Relaxed point defects in Ta5Si3 (I4/mcm)

Each is one defect in a periodic cell, named by the atoms that it adds and removes. Nearby atoms may have rearranged, and its site needn't be the most stable one. Unless it was free, the lattice is the bulk crystal's, which may come from another functional.

One interstitial N atom (NSi24Ta40), relaxed in r2SCAN with the lattice free:
65
Lattice="6.5453 6.5453 0 6.5453 -6.5453 0 -6.5453 0 -11.8831" pbc="T T T"
Ta 3.254 -3.261 -11.863
Si -4.149 -0.848 -11.866
Si 2.406 -0.838 -11.867
Ta -0.016 0.01 -11.863
Ta 6.524 0.009 -11.863
Si -2.434 0.867 -11.866
Si 4.102 0.857 -11.867
Ta 3.253 3.28 -11.863
Ta -1.088 -4.333 -10.103
Ta 1.051 -2.194 -10.103
Ta -2.164 -1.118 -10.104
Ta 4.335 -1.072 -10.089
Ta -4.418 1.137 -10.104
Ta 2.173 1.091 -10.089
Ta -1.06 2.24 -10.087
Ta 1.023 4.324 -10.087
Si 3.254 -3.23 -8.891
N -3.291 0.009 -8.891
Si 0.014 0.009 -8.891
Si 6.493 0.009 -8.891
Si 3.254 3.249 -8.891
Ta 1.023 -4.305 -7.695
Ta -1.06 -2.222 -7.695
Ta 5.457 -2.194 -7.679
Ta 2.173 -1.072 -7.693
Ta -2.164 1.137 -7.678
Ta 4.335 1.091 -7.693
Ta 1.051 2.212 -7.679
Ta 2.127 5.428 -7.678
Si 5.693 -4.096 -5.868
Ta 3.253 -3.261 -5.919
Si 0.835 -2.409 -5.899
Si 7.36 -2.43 -5.868
Si 4.102 -0.838 -5.915
Ta -0.016 0.009 -5.919
Ta 6.524 0.01 -5.919
Si 2.406 0.857 -5.915
Si 8.941 0.867 -5.916
Si 5.672 2.428 -5.899
Ta 3.254 3.28 -5.919
Si 4.112 5.697 -5.916
Ta 4.333 -5.457 -4.144
Ta 5.434 -2.17 -4.122
Ta 2.176 -1.069 -4.135
Ta 8.72 -1.069 -4.144
Ta 4.332 1.088 -4.135
Ta 1.074 2.189 -4.122
Ta 7.607 2.202 -4.137
Ta 5.446 4.362 -4.137
Si 3.247 -3.263 -2.949
Si -0.019 0.003 -2.949
Si 6.527 0.016 -2.949
Si 3.261 3.282 -2.949
Ta 5.434 -4.356 -1.777
Ta 7.619 -2.17 -1.777
Ta 4.333 -1.069 -1.754
Ta 10.877 -1.069 -1.764
Ta 2.175 1.088 -1.754
Ta 8.721 1.088 -1.764
Ta 5.446 2.202 -1.761
Ta 7.607 4.362 -1.761
Si 7.36 -4.096 -0.03
Si 5.693 -2.43 -0.03
Si 7.381 2.428 0
Si 5.672 4.136 0

One interstitial H atom (HSi12Ta20), relaxed in r2SCAN with the lattice free:
33
Lattice="3.2709 -3.2709 -5.9362 -3.2709 3.2709 -5.9362 6.5262 6.5262 0" pbc="T T T"
Ta 2.184 1.077 -10.093
Ta 4.354 5.434 -10.127
Si 0.001 0.002 -8.906
Si 3.26 3.261 -8.906
Ta 2.183 -1.083 -7.715
Ta 4.345 1.078 -7.715
Ta 1.064 2.197 -7.708
Ta 5.459 4.329 -7.721
Ta 2.151 5.426 -7.693
Ta 4.362 7.637 -7.693
Si 4.101 5.687 -5.955
Si 2.412 7.376 -5.955
Si 4.114 -0.852 -5.941
Ta -0.002 0.003 -5.939
Si 2.414 0.847 -5.941
Si -0.848 2.427 -5.916
Si 5.677 2.411 -5.94
Ta 3.259 3.264 -5.939
Si 0.835 4.11 -5.916
Si 7.377 4.11 -5.94
Ta 2.19 -1.076 -4.16
Ta 4.338 1.071 -4.16
Ta 1.073 2.189 -4.157
Ta 5.43 4.358 -4.191
Ta 2.18 5.456 -4.162
Ta 4.332 7.607 -4.162
Si -0.003 0.005 -2.97
Si 3.256 3.264 -2.97
H 6.527 3.261 -2.965
Ta 2.193 1.069 -1.771
Ta 4.324 5.463 -1.784
Ta -0.002 0.002 -0.003
Ta 3.26 3.263 -0.003

One interstitial Cl atom (ClSi24Ta40), relaxed in r2SCAN with the lattice free:
65
Lattice="6.5662 6.5662 0 6.5662 -6.5662 0 -6.5663 0 -11.949" pbc="T T T"
Si 0.864 -4.148 -11.943
Si -0.847 -2.436 -11.943
Si -4.12 -0.855 -11.928
Si 2.433 -0.867 -11.918
Ta 0.006 -0.007 -11.936
Si -2.429 0.837 -11.928
Si 4.15 0.85 -11.918
Ta -3.273 3.271 -11.936
Ta 3.29 3.277 -11.936
Ta 0.012 6.556 -11.936
Ta 4.585 -1.302 -10.312
Ta 1.998 1.285 -10.312
Ta -1.061 2.204 -10.192
Ta 1.079 4.344 -10.192
Ta -1.023 -4.323 -10.123
Ta 1.04 -2.261 -10.123
Ta -2.189 -1.095 -10.135
Ta -4.36 1.077 -10.135
Si 3.292 -3.325 -8.94
Si -0.024 -0.009 -8.94
Cl 3.292 -0.009 -8.94
Si 6.608 -0.009 -8.94
Si 3.292 3.307 -8.94
Ta 5.544 -2.261 -7.758
Ta 1.04 2.243 -7.757
Ta 1.079 -4.362 -7.689
Ta -1.061 -2.222 -7.689
Ta -2.189 1.077 -7.746
Ta 2.206 5.472 -7.746
Ta 1.998 -1.302 -7.568
Ta 4.585 1.285 -7.568
Si 4.15 -0.867 -5.963
Si 2.433 0.85 -5.963
Si 9.012 0.837 -5.953
Si 4.138 5.712 -5.953
Si 5.719 -4.148 -5.937
Ta 3.29 -3.295 -5.944
Si 7.431 -2.436 -5.937
Ta 0.006 -0.011 -5.944
Ta 6.578 -0.007 -5.944
Ta 3.294 3.277 -5.944
Si 0.816 -2.485 -5.777
Si 5.767 2.467 -5.777
Ta 4.377 -5.49 -4.162
Ta 5.485 -2.202 -4.164
Ta 2.225 -1.076 -4.152
Ta 8.773 -1.094 -4.162
Ta 4.359 1.058 -4.152
Ta 1.099 2.184 -4.164
Ta 7.7 2.149 -4.121
Ta 5.45 4.4 -4.121
Si 3.313 -3.292 -2.966
Si 0.009 0.013 -2.966
Si 6.575 -0.03 -2.966
Si 3.27 3.274 -2.966
Ta 5.485 -4.382 -1.768
Ta 7.665 -2.202 -1.768
Ta 4.377 -1.094 -1.77
Ta 10.925 -1.076 -1.779
Ta 2.207 1.076 -1.77
Ta 8.791 1.058 -1.779
Ta 5.45 2.149 -1.811
Ta 7.7 4.4 -1.811
Si 7.382 2.467 -0.154
Si 5.768 4.082 -0.154

One interstitial C atom (CSi24Ta40), relaxed in r2SCAN with the lattice free:
65
Lattice="6.5483 6.5483 0 6.5483 -6.5483 0 -6.5483 0 -11.8844" pbc="T T T"
Ta -1.048 -4.322 -10.115
Ta 1.048 -2.226 -10.115
Ta -2.195 -1.079 -10.116
Ta 4.407 -1.132 -10.146
Ta -4.354 1.08 -10.116
Ta 2.141 1.133 -10.146
Ta -1.073 2.202 -10.131
Ta 1.073 4.347 -10.131
Si 3.274 -3.31 -8.917
Si -0.036 0 -8.917
C 3.274 0 -8.917
Si 6.584 0 -8.917
Si 3.274 3.311 -8.917
Ta 1.073 -4.346 -7.702
Ta -1.073 -2.201 -7.702
Ta 5.5 -2.226 -7.718
Ta 2.141 -1.132 -7.687
Ta -2.195 1.08 -7.717
Ta 4.407 1.133 -7.687
Ta 1.048 2.227 -7.718
Ta 2.194 5.469 -7.717
Si 5.695 -4.126 -5.929
Ta 3.277 -3.278 -5.939
Si 0.835 -2.438 -5.899
Si 7.401 -2.421 -5.929
Si 4.132 -0.857 -5.933
Ta -0.005 0.004 -5.939
Ta 6.553 -0.003 -5.939
Si 8.974 0.849 -5.939
Si 2.416 0.858 -5.933
Si 5.713 2.439 -5.899
Ta 3.27 3.279 -5.939
Si 4.122 5.701 -5.939
Ta 4.352 -5.47 -4.164
Ta 5.47 -2.196 -4.161
Ta 2.194 -1.079 -4.167
Ta 8.744 -1.078 -4.164
Ta 4.353 1.08 -4.167
Ta 1.078 2.197 -4.161
Ta 7.64 2.183 -4.147
Ta 5.456 4.367 -4.147
Si 3.281 -3.274 -2.974
Si 0 0.008 -2.974
Si 6.548 -0.007 -2.974
Si 3.266 3.275 -2.974
Ta 5.47 -4.352 -1.788
Ta 7.626 -2.196 -1.788
Ta 4.352 -1.078 -1.785
Ta 10.902 -1.079 -1.782
Ta 2.196 1.079 -1.785
Ta 8.743 1.08 -1.782
Ta 5.456 2.183 -1.802
Ta 7.64 4.367 -1.802
Si 7.383 2.439 -0.05
Si 5.713 4.11 -0.05
Si 7.401 -4.126 -0.019
Ta 3.277 -3.269 -0.009
Si 5.695 -2.421 -0.019
Si 8.964 -0.857 -0.016
Si 2.426 -0.848 -0.01
Ta 0.004 0.004 -0.009
Ta 6.543 -0.003 -0.009
Si 4.122 0.849 -0.01
Si 10.68 0.858 -0.016
Ta 3.27 3.27 -0.009

One interstitial O atom (OSi24Ta40), relaxed in r2SCAN with the lattice free:
65
Lattice="6.5425 6.5425 0 6.5425 -6.5425 0 -6.5425 0 -11.8866" pbc="T T T"
Ta 4.417 -1.145 -10.156
Ta 2.125 1.146 -10.156
Ta -1.042 -4.313 -10.106
Ta 1.042 -2.229 -10.106
Ta -2.189 -1.082 -10.112
Ta -4.354 1.083 -10.112
Ta -1.068 2.204 -10.13
Ta 1.067 4.339 -10.13
Si 3.271 -3.295 -8.918
Si -0.025 0 -8.918
O 3.271 0 -8.918
Si 6.567 0 -8.918
Si 3.271 3.296 -8.918
Ta 1.067 -4.338 -7.707
Ta -1.068 -2.203 -7.707
Ta 5.5 -2.229 -7.731
Ta 2.125 -1.145 -7.68
Ta -2.189 1.083 -7.725
Ta 4.417 1.146 -7.68
Ta 1.042 2.229 -7.731
Ta 2.188 5.46 -7.725
Si 2.425 -5.696 -5.945
Si 5.689 -4.124 -5.928
Ta 3.268 -3.272 -5.949
Si 0.829 -2.442 -5.879
Si 7.396 -2.417 -5.928
Si 4.127 -0.855 -5.949
Si -2.425 -0.846 -5.945
Ta -0.001 -0.002 -5.949
Ta 6.543 0.003 -5.949
Si 2.415 0.856 -5.949
Si 5.713 2.443 -5.879
Ta 3.274 3.273 -5.949
Ta 4.351 -5.462 -4.16
Ta 5.46 -2.188 -4.166
Ta 2.195 -1.076 -4.168
Ta 8.734 -1.079 -4.16
Ta 4.347 1.077 -4.168
Ta 1.082 2.189 -4.166
Ta 7.638 2.176 -4.147
Ta 5.446 4.368 -4.147
Si 3.279 -3.271 -2.975
Si 0 0.008 -2.975
Si 6.542 -0.007 -2.975
Si 3.263 3.272 -2.975
Ta 5.46 -4.353 -1.784
Ta 7.625 -2.188 -1.784
Ta 4.351 -1.079 -1.79
Ta 10.89 -1.076 -1.782
Ta 2.191 1.08 -1.79
Ta 8.737 1.077 -1.782
Ta 5.446 2.176 -1.803
Ta 7.638 4.368 -1.803
Si 7.371 2.443 -0.071
Si 5.713 4.101 -0.071
Si 7.396 -4.124 -0.022
Ta 3.268 -3.27 -0.001
Si 5.689 -2.417 -0.022
Si 8.958 -0.855 -0.001
Si 2.425 -0.846 -0.005
Ta 0.001 -0.002 -0.001
Ta 6.541 0.003 -0.001
Si 4.117 0.847 -0.005
Si 10.669 0.856 -0.001
Ta 3.274 3.271 -0.001

One interstitial F atom (FSi24Ta40), relaxed in r2SCAN with the lattice free:
65
Lattice="6.5448 6.5448 0 6.5448 -6.5448 0 -6.5448 0 -11.8978" pbc="T T T"
Si 0.861 -4.134 -11.889
Si -0.844 -2.429 -11.889
Si -4.109 -0.854 -11.873
Si 2.429 -0.861 -11.863
Ta 0.009 -0.005 -11.878
Si -2.419 0.836 -11.873
Si 4.133 0.843 -11.863
Ta -3.259 3.264 -11.878
Ta 3.277 3.264 -11.878
Ta 0.009 6.532 -11.878
Ta 4.481 -1.209 -10.201
Ta 2.081 1.191 -10.201
Ta -1.037 -4.327 -10.078
Ta 1.054 -2.236 -10.078
Ta -2.18 -1.093 -10.089
Ta -4.348 1.075 -10.089
Ta -1.059 2.196 -10.119
Ta 1.077 4.332 -10.119
Si 3.281 -3.288 -8.902
Si 0.002 -0.009 -8.902
F 3.281 -0.009 -8.902
Si 6.561 -0.009 -8.902
Si 3.281 3.271 -8.902
Ta 1.077 -4.349 -7.685
Ta -1.059 -2.213 -7.685
Ta 5.508 -2.236 -7.726
Ta -2.18 1.075 -7.715
Ta 1.054 2.218 -7.726
Ta 2.197 5.452 -7.715
Ta 2.081 -1.209 -7.603
Ta 4.481 1.191 -7.603
Ta 3.277 -3.281 -5.926
Si 4.133 -0.861 -5.941
Ta 0.009 -0.013 -5.926
Ta 6.554 -0.005 -5.926
Si 2.429 0.843 -5.941
Si 8.981 0.836 -5.93
Si -0.844 2.411 -5.915
Ta 3.285 3.264 -5.926
Si 0.861 4.116 -5.915
Si 4.126 5.691 -5.93
Si 0.83 -2.46 -5.83
Si 5.733 2.443 -5.83
Ta 4.362 -5.473 -4.141
Ta 5.468 -2.196 -4.149
Ta 2.21 -1.08 -4.14
Ta 8.745 -1.09 -4.141
Ta 4.352 1.062 -4.14
Ta 1.094 2.178 -4.149
Ta 7.656 2.161 -4.124
Ta 5.451 4.366 -4.124
Si 3.292 -3.281 -2.953
Si 0.009 0.002 -2.953
Si 6.553 -0.02 -2.953
Si 3.27 3.264 -2.953
Ta 5.468 -4.367 -1.757
Ta 7.639 -2.196 -1.757
Ta 4.362 -1.09 -1.765
Ta 10.897 -1.08 -1.766
Ta 2.2 1.072 -1.765
Ta 8.755 1.062 -1.766
Ta 5.451 2.161 -1.782
Ta 7.656 4.366 -1.782
Si 7.374 2.443 -0.077
Si 5.733 4.084 -0.077

One interstitial B atom (BSi24Ta40), relaxed in r2SCAN with the lattice free:
65
Lattice="6.5444 6.6036 0.0103 6.5043 -6.5635 -0.0035 6.5181 0.0075 -11.849" pbc="T T T"
Ta 9.767 -3.273 -11.847
Ta 11.959 -4.356 -10.104
Ta 14.137 -2.201 -10.106
Ta 10.849 -1.067 -10.1
Ta 17.396 -1.057 -10.082
Ta 8.705 1.133 -10.11
Ta 15.225 1.071 -10.088
Ta 11.974 2.202 -10.099
Ta 14.137 4.423 -10.054
Si 13.017 -0.06 -8.978
Si 9.77 -3.281 -8.884
Si 6.51 0.063 -8.926
Si 9.819 3.313 -8.892
B 8.03 -2.682 -7.828
Ta 8.799 -0.747 -7.775
Ta 10.839 -5.476 -7.724
Ta 11.96 -2.172 -7.716
Ta 15.238 -1.074 -7.71
Ta 10.913 1.16 -7.685
Ta 14.022 1.929 -7.695
Ta 7.607 2.257 -7.717
Ta 12.069 4.383 -7.725
Ta 9.735 -3.247 -6.055
Si 4.131 -0.846 -5.957
Si 8.941 -5.726 -5.916
Si 12.171 -4.095 -5.942
Si 7.376 -2.387 -5.926
Si 10.623 -0.814 -5.929
Ta 13.041 -0.003 -5.867
Ta 6.539 0.056 -5.935
Si 8.957 0.952 -5.877
Si 12.218 2.464 -5.888
Ta 9.812 3.342 -5.926
Si 7.383 4.159 -5.921
Ta 7.597 -4.363 -4.165
Ta 5.443 -2.18 -4.163
Ta 11.961 -2.162 -4.157
Ta 8.711 -1.04 -4.162
Ta 4.353 1.104 -4.167
Ta 10.875 1.12 -4.131
Ta 7.597 2.249 -4.132
Ta 8.74 5.515 -4.147
Si 9.778 -3.256 -2.986
Si 6.525 0.027 -2.97
Si 13.058 0.033 -2.962
Si 9.803 3.321 -2.964
Ta 5.43 -4.366 -1.783
Ta 7.598 -2.182 -1.8
Ta 4.34 -1.08 -1.791
Ta 10.864 -1.058 -1.785
Ta 2.196 1.098 -1.801
Ta 8.711 1.121 -1.774
Ta 5.457 2.224 -1.787
Ta 7.623 4.397 -1.773
Si 7.36 -4.123 -0.037
Ta 9.785 -3.262 -0.034
Si 5.674 -2.425 -0.02
Si 2.413 -0.839 -0.02
Si 8.947 -0.834 -0.019
Ta 6.527 0.012 -0.023
Ta 13.05 0.042 -0.017
Si 4.111 0.864 -0.025
Si 10.632 0.883 -0.007
Si 7.381 2.457 0.006
Si 5.698 4.159 -0.01

One interstitial Ni atom (NiSi24Ta40), relaxed in r2SCAN with the lattice free:
65
Lattice="6.515 6.515 0 6.6018 -6.6018 0.0029 0.0408 -6.5558 -11.9237" pbc="T T T"
Ta 6.608 -6.568 -11.917
Ta 9.828 -3.348 -11.917
Ta 4.385 -7.64 -10.151
Ta 2.207 -5.462 -10.168
Ta 5.274 -4.309 -10.206
Ta 7.569 -2.014 -10.206
Ta 4.455 -1.195 -10.207
Ta 5.532 -10.934 -10.146
Ta 7.679 -8.787 -10.146
Ni 7.647 -4.387 -10.008
Ta 9.198 -5.937 -9.907
Si 6.607 -6.527 -8.989
Si 9.787 -3.346 -8.989
Si 3.244 -3.269 -8.916
Si 6.53 0.016 -8.916
Ta 5.519 -8.773 -7.769
Ta 4.364 -5.474 -7.782
Ta 8.734 -1.104 -7.782
Ta 8.782 -7.712 -7.731
Ta 10.972 -5.522 -7.731
Ta 1.098 -4.353 -7.739
Ta 5.474 -2.214 -7.735
Ta 7.669 -4.409 -7.592
Si 7.441 -9.014 -5.97
Si 4.157 -7.412 -5.997
Ta 6.585 -6.575 -5.98
Si 2.453 -5.708 -5.98
Si 12.275 -4.181 -5.97
Si 5.697 -4.142 -5.955
Ta 3.278 -3.286 -5.966
Ta 9.835 -3.325 -5.98
Si 7.402 -2.437 -5.955
Si 4.126 -0.866 -5.97
Ta 6.546 -0.018 -5.966
Si 9.03 -5.77 -5.936
Ta 4.382 -5.488 -4.2
Ta 7.644 -4.384 -4.184
Ta 5.472 -2.212 -4.181
Ta 12.021 -2.246 -4.209
Ta 2.193 -1.085 -4.196
Ta 8.748 -1.121 -4.2
Ta 4.345 1.068 -4.196
Ta 7.609 2.166 -4.198
Si 6.584 -6.571 -3.018
Si 3.285 -3.286 -3.003
Si 9.831 -3.324 -3.018
Si 6.546 -0.025 -3.003
Ta 5.412 2.175 -1.853
Ta 7.601 4.364 -1.853
Ta 5.486 -4.369 -1.814
Ta 7.629 -2.225 -1.814
Ta 4.366 -1.106 -1.802
Ta 10.916 -1.14 -1.837
Ta 8.756 1.019 -1.84
Ta 2.168 1.092 -1.818
Si 7.354 2.421 -0.187
Ta 6.597 -6.562 -0.086
Ta 9.823 -3.337 -0.086
Si 2.434 -0.847 -0.056
Si 4.107 0.826 -0.056
Si 5.668 4.107 -0.106
Si 7.409 -4.149 -0.025
Si 5.701 -2.44 -0.008
Si 8.991 -0.917 -0.044
Si 10.692 0.784 -0.044
